Relaxed structures from a DFT study of interstitial H near the interface of amorphous Al2O3 on amorphous InGaZnO4

They can include metastable forms and reference structures, such as a clean host or a free molecule. Learned potentials proposed many of the starting structures, and made any amorphous part.

A periodic cell (Al52Ga20HIn20O158Zn20, charge -1), relaxed in r2SCAN:
271
Lattice="11 0 0 0 11 0 0 0 25.6374" pbc="T T T"
O 7.552 9.447 0.225
O 0.299 9.914 0.182
Ga 8.306 3.731 0.303
In 2.504 3.936 0.417
H 3.357 9.54 0.405
Zn 3.586 0.82 0.619
O 5.656 7.104 0.615
Zn 6.976 0.245 0.691
Ga 5.717 5.221 1.081
O 8.902 5.333 1.077
In 3.5 7.252 1.082
O 1.388 7.716 1.114
In 9.405 9.085 1.051
O 5.863 3.188 1.158
In 10.896 6.139 1.192
O 3.849 5.24 1.319
O 3.301 9.939 1.302
O 3.022 2.306 1.642
O 9.105 2.655 1.581
O 0.402 0.949 1.692
Zn 0.001 2.879 1.655
Zn 1.429 9.672 1.832
O 0.913 4.485 2.159
O 5.732 0.273 2.275
O 8.781 10.625 2.398
O 9.645 7.531 2.522
Ga 5.811 2.094 2.583
O 6.361 5.519 2.861
Zn 8.429 5.811 2.99
O 4.211 7.764 2.989
Ga 10.361 0.299 3.065
Ga 2.817 2.03 3.431
In 4.323 9.876 3.413
Zn 8.864 2.863 3.499
O 0.386 9.715 3.471
O 1.072 6.735 3.67
O 2.806 0.252 3.824
O 7.197 2.02 3.77
O 4.579 2.623 3.887
Zn 4.977 4.649 4.014
Ga 1.331 4.884 3.958
Ga 10.73 7.967 3.979
In 7.404 10.895 4.134
O 9.375 4.537 4.233
Zn 2.878 7.141 4.314
In 6.011 7.273 4.275
O 6.081 9.324 4.319
O 1.616 3.004 4.361
O 10.114 1.468 4.45
O 3.195 5.199 4.543
O 7.925 6.84 4.977
Zn 1.627 10.192 5.016
O 3.021 8.874 5.116
Ga 5.63 2.38 5.55
O 6.163 4.158 5.529
O 8.786 10.055 5.463
Zn 0.079 3.002 5.656
O 10.655 8.124 5.776
O 6.439 0.799 5.87
O 0.832 4.939 5.866
In 8.303 4.932 5.975
O 5.025 6.816 6.104
In 2.749 4.083 6.406
In 9.776 0.567 6.467
O 4.043 2.319 6.589
In 8.639 8.22 6.574
O 0.856 10.765 6.714
Zn 0.274 6.541 6.769
O 9.624 2.684 6.956
In 3.877 8.305 6.963
Zn 2.63 0.944 7.18
O 1.416 2.571 7.19
Zn 5.64 5.409 7.374
O 9.395 6.296 7.393
O 4.095 10.415 7.352
O 1.741 7.689 7.615
In 6.303 10.825 7.676
O 7.383 4.458 7.803
O 6.996 8.815 7.783
Ga 0.798 9.3 7.889
O 3.987 4.52 8.036
O 8.389 0.437 8.094
In 8.045 2.567 8.488
O 6.027 1.88 8.601
Ga 4.364 2.723 8.553
O 10.097 9.055 8.625
In 0.211 3.089 8.83
Zn 8.5 5.538 9.025
O 4.17 8.336 9.084
O 3.262 1.21 9.154
O 5.918 6.129 9.274
Ga 3.826 10.234 9.255
O 1.911 9.784 9.366
O 10.873 1.156 9.578
O 9.388 3.819 9.638
Zn 2.247 7.612 9.588
In 6.302 8.165 9.665
O 5.634 10.422 9.866
In 9.294 10.893 9.936
O 1.718 3.896 10.005
Zn 1.563 0.526 10.145
Ga 9.989 7.903 10.142
O 8.317 7.072 10.249
Ga 4.698 5.283 10.335
O 4.558 3.411 10.386
O 0.499 6.931 10.396
Zn 6.064 1.313 10.543
O 8.018 1.496 10.571
O 3.2 6.401 10.774
Ga 2.893 2.978 11.179
O 9.783 9.377 11.313
In 1.263 5.339 11.585
O 2.158 1.395 11.726
In 9.167 2.833 11.67
O 3.378 9.359 11.831
O 5.441 5.924 12.021
Zn 7.532 6.261 11.96
Ga 4.224 7.51 11.974
O 5.891 8.485 11.981
O 10.936 3.708 12.158
O 5.203 1.237 12.253
Zn 5.033 10.331 12.322
O 8.127 4.516 12.412
O 2.854 4.207 12.529
O 10.123 1.136 12.817
Ga 0.949 1.294 13.088
Ga 9.8 8.915 13.096
O 8.307 7.726 13.231
Ga 2.289 9.126 13.322
Zn 4.359 4.89 13.418
O 0.559 8.26 13.431
O 3.263 7.35 13.514
Ga 5.923 2.036 13.7
O 0.645 5.568 13.682
O 7.776 2.186 13.826
Ga 6.695 8.436 13.762
Al 10.994 3.979 13.901
O 1.515 10.759 13.93
O 5.868 3.841 14.036
Al 7.755 4.051 14.069
O 6.272 10.194 14.062
O 0.994 2.607 14.358
O 9.493 9.914 14.591
Al 0.674 6.966 14.655
In 9.301 1.043 14.796
O 9.479 3.861 14.849
O 7.47 5.567 15.05
O 3.115 9.236 15.11
O 5.744 7.607 15.226
O 4.135 5.697 15.349
Al 3.66 7.512 15.321
O 5.318 1.442 15.391
O 10.225 7.219 15.611
Al 1.945 10.438 15.658
Al 6.194 10.923 15.663
Al 5.832 5.68 15.828
O 1.991 6.775 15.769
O 3.071 3.401 15.856
Al 8.664 6.471 16.039
Al 1.397 2.532 16.114
Al 2.494 5.059 16.117
Al 9.838 8.958 16.053
O 7.835 0.28 16.235
O 2.236 1.002 16.314
Al 4.597 2.752 16.42
O 0.706 4.266 16.399
O 8.201 8.221 16.367
O 0.468 9.66 16.383
O 10.531 1.871 16.451
Al 9.841 3.575 16.678
O 5.741 4.093 16.788
O 5.54 9.752 16.796
Al 6.518 8.211 16.926
O 8.07 2.792 17.221
O 8.92 5.135 17.204
O 3.978 7.677 17.297
O 6.636 6.386 17.375
Al 7.282 4.305 17.621
O 2.73 10.165 17.71
Al 7.904 1.142 17.774
Al 4.2 9.321 17.847
O 4.292 1.92 17.934
O 2.607 5.225 17.888
O 1.535 2.538 18.113
Al 0.983 9.575 18.093
Al 2.631 1.045 18.156
Al 2.757 6.893 18.341
O 10.277 3.482 18.529
Al 1.124 4.325 18.479
O 6.489 0.527 18.649
O 1.38 7.942 18.567
O 10.185 9.078 18.565
Al 10.884 1.787 18.693
O 6.755 8.502 18.711
O 9.321 0.802 18.767
O 0.092 5.75 18.834
O 0.854 0.186 18.857
Al 7.201 6.784 19.138
Al 9.454 5.034 19.213
O 7.461 4.725 19.332
Al 10.689 7.423 19.265
O 8.933 6.823 19.354
Al 5.115 1.5 19.47
O 4.564 9.342 19.636
Al 9.483 10.287 19.659
Al 6.389 9.966 19.784
O 3.341 0.871 19.898
O 3.455 6.774 19.967
O 1.831 4.278 20.292
O 5.945 6.387 20.339
O 5.986 2.793 20.437
O 0.426 1.892 20.49
O 7.995 10.162 20.515
Al 0.968 0.178 20.734
Al 6.147 4.618 20.761
Al 4.85 7.762 20.753
O 2.065 9.738 20.839
O 5.577 0.343 20.881
O 9.776 4.702 20.945
Al 2.935 5.466 21.02
O 0.12 7.449 20.99
Al 3.756 10.45 20.951
O 10.439 10.343 21.097
Al 1.299 3.031 21.429
O 6.206 8.765 21.478
O 4.367 4.562 21.595
Al 6.603 1.653 21.796
Al 0.074 5.767 21.81
Al 1.673 8.153 21.755
O 3.623 8.275 22.02
Al 7.599 9.604 22.14
O 8.265 2.336 22.222
O 1.852 6.281 22.16
O 7.175 4.856 22.28
O 2.692 2.448 22.442
Al 8.852 4.189 22.371
O 1.014 0.414 22.547
O 0.48 3.999 22.629
O 3.879 10.931 22.759
Al 4.14 3.358 22.877
Al 10.615 10.21 22.881
O 7.004 0.098 23.003
O 9.06 9.056 23.003
O 5.621 2.41 23.094
O 9.797 5.928 23.094
Al 2.479 0.866 23.279
O 0.776 8.813 23.267
O 4.998 6.43 23.576
Al 4.155 7.92 23.638
Al 6.552 5.741 23.693
Al 5.369 10.825 23.732
Al 8.709 1.716 23.843
Al 9.264 7.438 23.773
O 10.004 0.533 24.167
O 9.309 3.541 24.166
O 7.561 7.135 24.193
Al 0.076 3.981 24.308
O 5.366 9.122 24.266
O 4.041 3.452 24.647
O 2.873 8.132 24.823
O 2.163 0.6 24.948
Al 5.745 2.667 24.981
O 6.666 4.549 25.044
Al 1.024 8.379 25.008
O 5.22 0.836 25.189
O 7.523 1.943 25.159
O 0.965 5.208 25.193
O 10.254 7.657 25.232
Al 6.542 8.184 25.222
O 0.583 2.618 25.319
Al 0.443 0.763 25.47

A periodic cell (Al52Ga20HIn20O158Zn20, charge +1), relaxed in r2SCAN:
271
Lattice="11 0 0 0 11 0 0 0 25.6374" pbc="T T T"
O 7.578 9.475 0.228
O 0.25 9.925 0.234
Ga 8.322 3.716 0.303
In 2.547 3.917 0.479
Zn 6.873 0.229 0.615
Zn 3.586 0.497 0.685
O 5.804 7.285 0.757
Ga 5.67 5.113 1.109
O 8.968 5.299 1.078
In 10.927 6.115 1.13
In 3.439 7.494 1.098
O 1.322 7.724 1.122
In 9.409 9.072 1.101
O 5.815 3.16 1.177
O 3.849 5.416 1.222
O 3.081 2.187 1.616
O 9.075 2.628 1.607
O 3.334 9.726 1.569
Zn 10.978 2.864 1.665
H 5.912 7.568 1.678
O 0.415 0.941 1.755
Zn 1.457 9.701 1.826
O 5.638 0.26 2.164
O 0.936 4.453 2.156
O 9.676 7.481 2.547
Ga 5.794 2.024 2.576
O 8.849 10.507 2.59
O 6.405 5.534 2.831
Zn 8.467 5.752 2.952
O 4.45 7.678 3.038
Ga 10.422 0.277 3.153
Ga 2.874 1.989 3.415
In 4.37 9.876 3.43
Zn 8.841 2.794 3.525
O 0.454 9.689 3.51
O 1.184 6.704 3.668
O 7.166 1.926 3.796
O 4.626 2.642 3.892
Ga 1.382 4.848 3.942
Zn 5.07 4.656 4.032
Ga 10.822 7.917 3.951
O 2.948 0.305 4.087
O 9.315 4.491 4.242
O 1.661 2.967 4.334
Zn 3.006 7.079 4.281
In 6.104 7.342 4.421
O 6.164 9.408 4.369
In 7.596 10.894 4.362
O 10.08 1.439 4.519
O 3.258 5.142 4.529
Zn 1.696 10.113 5.013
O 7.979 6.87 5.076
O 3.105 8.799 5.109
Ga 5.716 2.341 5.528
O 6.231 4.137 5.537
Zn 0.097 2.845 5.613
O 10.727 8.038 5.745
O 0.842 4.841 5.83
O 8.907 10.097 5.773
O 6.652 0.876 6.047
In 8.319 4.938 5.992
O 5.066 6.76 6.146
In 2.775 3.965 6.32
O 4.114 2.249 6.552
Zn 0.344 6.458 6.719
In 8.781 8.195 6.71
O 0.972 10.667 6.732
In 9.918 0.475 6.935
In 3.929 8.256 6.982
Zn 2.739 0.849 7.093
O 1.462 2.473 7.142
O 9.694 2.602 7.073
Zn 5.648 5.334 7.412
O 9.476 6.206 7.398
O 4.196 10.341 7.364
O 1.836 7.579 7.587
O 7.426 4.439 7.823
O 7.021 8.752 7.801
In 6.394 10.791 7.78
Ga 0.884 9.174 7.853
O 3.964 4.456 7.971
O 8.399 0.382 8.434
In 8.031 2.555 8.548
Ga 4.349 2.683 8.521
O 10.165 8.884 8.458
O 6.018 1.878 8.636
In 0.23 3.065 8.756
Zn 8.557 5.518 9.04
O 3.291 1.14 9.09
O 4.207 8.275 9.101
O 10.888 1.01 9.248
O 5.905 6.063 9.296
O 1.947 9.7 9.341
Ga 3.863 10.168 9.27
Zn 2.25 7.537 9.587
O 9.453 3.826 9.653
In 6.314 8.107 9.666
O 5.656 10.396 9.907
Zn 1.58 0.507 9.974
O 1.647 3.898 10.001
Ga 9.985 7.934 10.072
O 8.314 7.079 10.212
In 9.345 0.209 10.424
O 4.493 3.386 10.369
Ga 4.683 5.249 10.375
O 0.467 6.923 10.376
Zn 5.978 1.375 10.56
O 7.906 1.743 10.664
O 3.174 6.351 10.787
Ga 2.83 2.99 11.171
O 9.737 9.361 11.265
O 2.088 1.377 11.584
In 1.184 5.327 11.608
In 9.136 3.043 11.71
O 3.406 9.339 11.778
O 5.403 5.896 12.042
Zn 7.491 6.368 11.977
Ga 4.214 7.484 11.97
O 5.913 8.43 11.976
O 5.157 1.218 12.265
O 10.963 3.649 12.294
Zn 5.051 10.305 12.295
O 10.066 1.001 12.402
O 8.104 4.655 12.455
O 2.789 4.17 12.561
Ga 0.853 1.247 12.912
Ga 9.796 8.944 13.075
O 8.302 7.783 13.242
Ga 2.284 9.127 13.261
Zn 4.323 4.843 13.434
O 0.534 8.288 13.387
O 3.223 7.368 13.489
O 0.539 5.622 13.628
Ga 5.945 2.01 13.68
O 7.814 2.198 13.737
Ga 6.683 8.456 13.794
O 1.49 10.76 13.813
O 5.866 3.813 14.013
Al 0.029 4.001 14.091
Al 7.712 4.096 14.08
O 6.26 10.214 14.053
O 0.719 2.35 14.345
O 9.505 10.009 14.546
Al 0.627 7.004 14.624
In 9.316 1.12 14.784
O 9.387 3.829 14.864
O 7.426 5.613 15.052
O 3.077 9.262 15.069
O 5.703 7.631 15.227
O 4.098 5.709 15.315
Al 3.609 7.533 15.302
O 5.325 1.464 15.375
O 10.187 7.283 15.59
Al 1.894 10.47 15.557
O 1.948 6.789 15.726
Al 6.183 10.943 15.665
O 3.033 3.392 15.756
Al 5.788 5.737 15.834
O 0.657 4.258 15.978
Al 2.43 5.053 16.041
Al 8.63 6.526 16.03
Al 9.803 9.026 16.032
Al 1.358 2.511 16.056
O 7.829 0.335 16.215
O 2.208 0.999 16.276
O 8.157 8.286 16.323
O 0.446 9.707 16.337
Al 4.572 2.784 16.374
O 10.48 1.893 16.526
Al 9.758 3.594 16.68
O 5.702 4.139 16.77
O 5.514 9.774 16.79
Al 6.493 8.245 16.932
O 8.032 2.854 17.245
O 8.908 5.187 17.194
O 3.93 7.687 17.269
O 6.621 6.419 17.378
Al 7.237 4.376 17.622
O 2.716 10.198 17.716
Al 7.876 1.188 17.767
O 2.487 5.216 17.816
Al 4.164 9.332 17.832
O 4.261 1.968 17.897
O 1.515 2.604 18.027
Al 0.972 9.615 18.047
Al 2.61 1.073 18.115
Al 2.7 6.887 18.3
O 10.306 3.553 18.489
O 1.351 7.976 18.533
O 10.166 9.127 18.527
O 6.453 0.576 18.627
Al 10.856 1.813 18.617
Al 1.149 4.318 18.652
O 6.723 8.532 18.71
O 0.837 0.228 18.817
O 9.287 0.854 18.766
O 0.12 5.773 18.91
Al 9.444 5.084 19.201
Al 7.191 6.822 19.152
O 7.444 4.786 19.335
O 8.931 6.87 19.318
Al 10.683 7.475 19.258
Al 5.086 1.566 19.442
O 4.532 9.379 19.627
Al 9.466 10.33 19.635
Al 6.359 10.014 19.767
O 3.308 0.942 19.869
O 3.441 6.756 19.911
O 1.899 4.245 20.338
O 0.435 1.942 20.428
O 5.945 2.859 20.439
O 5.939 6.435 20.368
O 7.973 10.195 20.481
Al 0.956 0.222 20.701
Al 4.817 7.803 20.72
Al 6.143 4.671 20.792
O 5.548 0.403 20.859
O 9.743 4.738 20.93
O 2.065 9.777 20.852
Al 3.736 10.534 20.908
O 0.083 7.515 20.992
Al 2.935 5.509 21.05
O 10.426 10.392 21.072
Al 1.293 3.007 21.469
O 6.164 8.826 21.47
O 4.373 4.66 21.695
Al 6.583 1.705 21.782
Al 0.03 5.807 21.787
Al 1.642 8.188 21.765
O 3.597 8.175 22.022
O 1.787 6.289 22.138
Al 7.585 9.643 22.105
O 8.248 2.37 22.224
O 7.169 4.878 22.322
Al 8.867 4.211 22.384
O 0.988 0.495 22.522
O 2.686 2.473 22.506
O 0.406 3.973 22.619
O 3.841 10.935 22.722
Al 4.129 3.395 22.916
Al 10.593 10.267 22.858
O 6.995 0.135 22.982
O 9.038 9.094 22.975
O 5.599 2.423 23.102
O 9.779 5.951 23.083
Al 2.457 0.862 23.308
O 0.741 8.874 23.269
Al 9.29 7.483 23.742
Al 4.119 7.941 23.66
Al 5.338 10.858 23.671
Al 8.675 1.712 23.838
Al 6.59 5.754 23.751
O 5.079 6.534 23.88
O 9.984 0.542 24.169
O 9.3 3.539 24.196
O 7.603 7.162 24.195
O 5.343 9.17 24.241
Al 0.09 3.926 24.316
O 4.065 3.495 24.684
O 2.794 8.069 24.777
O 2.147 0.53 24.973
Al 5.695 2.619 24.997
Al 1.002 8.417 25.008
O 6.692 4.608 25.14
Al 6.576 8.262 25.104
O 5.167 0.82 25.153
O 7.484 1.951 25.161
O 0.996 5.143 25.189
O 10.243 7.676 25.226
O 0.572 2.576 25.35
Al 0.435 0.747 25.503

A periodic cell (Al52Ga20HIn20O158Zn20, charge +1), relaxed in HSE06:
271
Lattice="11 0 0 0 11 0 0 0 25.6374" pbc="T T T"
Ga 8.307 3.707 0.167
O 7.727 9.609 0.241
O 0.266 9.884 0.231
In 2.628 3.986 0.509
Zn 3.383 0.564 0.628
O 5.774 7.311 0.673
H 5.596 0.352 0.968
Zn 7.89 0.591 1.045
Ga 5.74 5.386 1.043
O 5.842 3.267 1.142
O 9.135 5.112 1.106
In 0.033 6.087 1.127
In 3.647 7.574 1.051
O 1.44 7.697 1.094
In 9.468 8.976 1.063
O 3.887 5.459 1.258
O 8.914 2.44 1.528
O 3.061 2.218 1.631
Zn 10.886 2.853 1.568
O 3.382 9.85 1.629
O 0.382 0.935 1.695
Zn 1.49 9.616 1.802
O 5.985 0.392 1.881
O 0.907 4.38 2.177
Ga 5.853 2.132 2.515
O 9.693 7.441 2.512
O 8.868 10.551 2.554
O 6.424 5.59 2.85
Zn 8.467 5.704 2.86
Ga 10.473 0.273 3.125
O 4.348 7.691 3.102
Ga 2.877 1.971 3.427
Zn 8.838 2.772 3.5
O 0.44 9.656 3.478
In 4.248 9.801 3.556
O 1.136 6.641 3.66
O 7.155 1.88 3.788
O 4.648 2.58 3.853
Ga 10.805 7.872 3.938
Zn 5.043 4.663 3.988
Ga 1.351 4.785 3.954
O 2.908 0.296 4.142
O 9.227 4.483 4.217
O 6.16 9.485 4.236
Zn 2.95 7.031 4.289
In 6.121 7.381 4.267
O 10.087 1.468 4.429
O 1.683 2.924 4.383
O 3.23 5.096 4.536
In 7.644 10.909 4.453
Zn 1.607 10.074 5.037
O 7.951 6.956 5.077
O 3.024 8.767 5.156
Ga 5.711 2.33 5.514
O 6.2 4.126 5.494
Zn 0.092 2.739 5.652
O 10.722 8.032 5.723
O 0.811 4.796 5.833
O 8.944 10.128 5.846
In 8.238 5.012 5.929
O 6.662 0.887 6.085
O 5.112 6.797 6.067
In 2.751 3.921 6.311
O 4.121 2.227 6.541
Zn 0.326 6.436 6.695
In 8.775 8.194 6.706
O 0.982 10.635 6.783
In 3.958 8.222 6.971
Zn 2.765 0.827 7.091
O 9.726 2.466 7.138
In 9.95 0.362 7.177
O 1.467 2.448 7.178
O 4.228 10.309 7.345
Zn 5.622 5.342 7.374
O 9.446 6.219 7.359
O 1.845 7.538 7.595
O 7.435 4.424 7.765
O 7.046 8.768 7.822
In 6.406 10.795 7.817
O 3.959 4.433 7.924
Ga 0.929 9.13 7.882
In 8.036 2.556 8.547
Ga 4.354 2.679 8.516
O 10.196 8.89 8.463
O 8.371 0.358 8.557
O 6.03 1.892 8.659
In 0.23 3.023 8.784
Zn 8.553 5.517 8.998
O 3.307 1.117 9.077
O 4.232 8.259 9.075
Ga 3.888 10.149 9.241
O 10.89 0.965 9.314
O 5.904 6.047 9.279
O 1.989 9.677 9.354
O 9.447 3.821 9.634
Zn 2.264 7.511 9.593
In 6.319 8.086 9.656
O 5.652 10.389 9.904
Zn 1.616 0.479 10.002
O 1.613 3.903 10.015
Ga 9.985 7.954 10.092
O 8.323 7.077 10.202
O 4.462 3.398 10.35
Ga 4.699 5.253 10.395
O 0.466 6.938 10.402
In 9.341 0.242 10.543
Zn 5.997 1.367 10.576
O 7.923 1.78 10.709
O 3.198 6.364 10.8
Ga 2.811 3.012 11.173
O 9.739 9.367 11.303
O 2.074 1.399 11.595
In 1.183 5.344 11.63
In 9.139 3.098 11.717
O 3.412 9.33 11.829
O 5.414 5.898 12.044
Zn 7.502 6.383 11.991
Ga 4.225 7.488 11.998
O 5.922 8.424 11.987
O 5.194 1.218 12.286
O 10.944 3.7 12.305
Zn 5.043 10.307 12.337
O 10.084 1.027 12.472
O 2.803 4.203 12.542
O 8.089 4.664 12.48
Ga 0.884 1.242 12.964
Ga 9.806 8.93 13.115
O 8.301 7.793 13.255
Ga 2.295 9.112 13.307
O 0.544 8.284 13.426
Zn 4.328 4.854 13.457
O 3.247 7.357 13.521
Ga 5.953 2.019 13.709
O 0.577 5.63 13.654
O 7.817 2.207 13.783
Ga 6.685 8.456 13.817
O 1.513 10.755 13.852
O 5.871 3.82 14.034
Al 0.046 4.015 14.108
Al 7.721 4.1 14.107
O 6.258 10.21 14.078
O 0.811 2.41 14.336
O 9.514 10.002 14.579
Al 0.639 7 14.664
In 9.291 1.104 14.811
O 9.406 3.852 14.872
O 7.433 5.612 15.077
O 3.09 9.25 15.093
O 5.718 7.629 15.247
O 4.114 5.708 15.347
Al 3.625 7.525 15.333
O 5.327 1.465 15.394
O 10.188 7.274 15.61
Al 1.918 10.46 15.601
Al 6.178 10.943 15.687
O 3.051 3.4 15.787
O 1.965 6.786 15.756
Al 5.802 5.732 15.863
O 0.669 4.265 16.013
Al 1.375 2.52 16.065
Al 2.444 5.055 16.074
Al 8.629 6.522 16.063
Al 9.819 9.014 16.063
O 7.818 0.336 16.233
O 2.215 1.003 16.292
O 8.169 8.284 16.343
Al 4.583 2.786 16.402
O 0.462 9.691 16.353
O 10.483 1.894 16.486
Al 9.775 3.594 16.685
O 5.72 4.135 16.796
O 5.522 9.768 16.808
Al 6.506 8.245 16.952
O 8.915 5.177 17.21
O 8.046 2.845 17.258
O 3.947 7.683 17.294
O 6.641 6.422 17.39
Al 7.258 4.365 17.641
O 2.724 10.187 17.705
Al 7.881 1.184 17.783
O 2.501 5.219 17.844
O 4.263 1.957 17.911
Al 4.177 9.329 17.852
O 1.519 2.599 18.036
Al 2.616 1.064 18.128
Al 0.983 9.605 18.062
Al 2.716 6.887 18.325
O 10.313 3.541 18.493
O 1.363 7.968 18.545
O 10.176 9.115 18.524
O 6.464 0.571 18.648
Al 10.871 1.812 18.633
Al 1.149 4.318 18.653
O 6.744 8.53 18.725
O 0.856 0.227 18.814
O 9.308 0.839 18.754
O 0.117 5.763 18.905
Al 9.451 5.075 19.226
Al 7.207 6.818 19.162
O 7.453 4.786 19.348
O 8.945 6.862 19.334
Al 10.695 7.462 19.267
Al 5.083 1.542 19.45
O 4.555 9.38 19.635
Al 9.474 10.318 19.63
Al 6.378 10.005 19.794
O 3.339 0.901 19.878
O 3.454 6.767 19.938
O 1.894 4.258 20.338
O 0.455 1.94 20.43
O 5.93 2.869 20.416
O 5.949 6.439 20.366
O 7.994 10.198 20.5
Al 0.966 0.219 20.695
Al 4.84 7.803 20.739
Al 6.137 4.683 20.804
O 2.062 9.779 20.841
O 5.583 0.404 20.89
O 9.757 4.713 20.949
Al 3.746 10.485 20.944
O 0.114 7.502 20.988
Al 2.947 5.504 21.057
O 10.444 10.379 21.052
Al 1.3 3.021 21.468
O 6.191 8.839 21.467
Al 6.552 1.751 21.735
O 4.371 4.614 21.657
Al 0.051 5.801 21.8
Al 1.67 8.184 21.756
O 3.622 8.28 22.005
O 1.823 6.311 22.144
Al 7.607 9.633 22.123
O 8.213 2.363 22.184
O 7.168 4.894 22.323
Al 8.848 4.204 22.398
O 0.981 0.483 22.508
O 2.688 2.465 22.496
O 0.464 4.012 22.623
O 3.875 10.945 22.747
Al 10.613 10.228 22.832
Al 4.132 3.389 22.91
O 7.092 0.168 23.041
O 9.077 9.083 22.951
O 5.575 2.366 23.109
O 9.787 5.987 23.059
Al 2.458 0.853 23.272
O 0.775 8.862 23.263
O 5.057 6.523 23.621
Al 4.21 8.007 23.63
Al 8.478 1.465 23.707
Al 6.609 5.85 23.73
Al 9.309 7.49 23.75
Al 5.372 10.928 23.736
O 9.921 0.478 24.136
O 9.291 3.614 24.139
O 7.615 7.255 24.226
O 5.44 9.22 24.241
Al 0.074 3.909 24.301
O 4.071 3.521 24.671
O 2.888 8.149 24.767
O 2.055 0.524 24.91
Al 5.653 2.605 25.031
Al 1.08 8.399 24.987
O 7.465 1.976 25.095
O 6.748 4.73 25.134
O 5.035 0.869 25.198
O 1.045 5.069 25.207
O 10.321 7.616 25.216
Al 6.647 8.377 25.239
O 0.443 2.53 25.317
Al 0.36 0.721 25.445
